Relaxed crystal structures

Mg9Si5 (P63/m), relaxed in r2SCANh:
{"group": "P6_3/m", "cell": {"a": 7.132, "c": 12.288}, "sites": [["Mg", "6h", 0.3449, 0.0715, 0.25], ["Mg", "12i", 0.0842, 0.6789, 0.0831], ["Si", "2c", "1/3", "2/3", 0.25], ["Si", "4e", 0, 0, 0.1002], ["Si", "4f", "1/3", "2/3", 0.5868]]}
